Relaxed crystal structures

LaBeSi (I41md), relaxed in r2SCAN:
{"group": "I4_1md", "cell": {"a": 4.185, "c": 13.987}, "sites": [["La", "4a", 0, 0, 0], ["Be", "4a", 0, 0, 0.4169], ["Si", "4a", 0, 0, 0.5829]]}

LaNiC2 (I41md), relaxed in r2SCAN:
{"group": "I4_1md", "cell": {"a": 4.308, "c": 12.3}, "sites": [["La", "4a", 0, 0, 0], ["Ni", "4a", 0, 0, 0.4458], ["C", "8b", 0, 0.1565, 0.6002]]}

LaZnSi (I41md), relaxed in r2SCAN:
{"group": "I4_1md", "cell": {"a": 4.289, "c": 14.638}, "sites": [["La", "4a", 0, 0, 0], ["Zn", "4a", 0, 0, 0.417], ["Si", "4a", 0, 0, 0.5835]]}

LaMgSi (I41md), relaxed in r2SCAN:
{"group": "I4_1md", "cell": {"a": 4.446, "c": 15.565}, "sites": [["La", "4a", 0, 0, 0], ["Mg", "4a", 0, 0, 0.4175], ["Si", "4a", 0, 0, 0.5838]]}

LaYPS (I41md), relaxed in r2SCAN:
{"group": "I4_1md", "cell": {"a": 5.804, "c": 11.598}, "sites": [["La", "4a", 0, 0, 0], ["Y", "4a", 0, 0, 0.4931], ["P", "4a", 0, 0, 0.2533], ["S", "4a", 0, 0, 0.7393]]}

LiLaSi (I41md), relaxed in r2SCAN:
{"group": "I4_1md", "cell": {"a": 4.286, "c": 15.28}, "sites": [["La", "4a", 0, 0, 0], ["Li", "4a", 0, 0, 0.4149], ["Si", "4a", 0, 0, 0.581]]}

LaYSi2 (I41md), relaxed in r2SCAN:
{"group": "I4_1md", "cell": {"a": 4.154, "c": 22.306}, "sites": [["La", "4a", 0, 0, 0.579], ["Y", "4a", 0, 0, 0.1881], ["Si", "4a", 0, 0, 0.0383], ["Si", "4a", 0, 0, 0.7197]]}

LaCoSi (I41md), relaxed in r2SCAN:
{"group": "I4_1md", "cell": {"a": 4.239, "c": 13.917}, "sites": [["La", "4a", 0, 0, 0], ["Co", "4a", 0, 0, 0.4097], ["Si", "4a", 0, 0, 0.5793]]}

LaCoSi (I41md), no spin, relaxed in r2SCAN:
{"group": "I4_1md", "cell": {"a": 4.241, "c": 13.422}, "sites": [["La", "4a", 0, 0, 0], ["Co", "4a", 0, 0, 0.4042], ["Si", "4a", 0, 0, 0.5774]]}
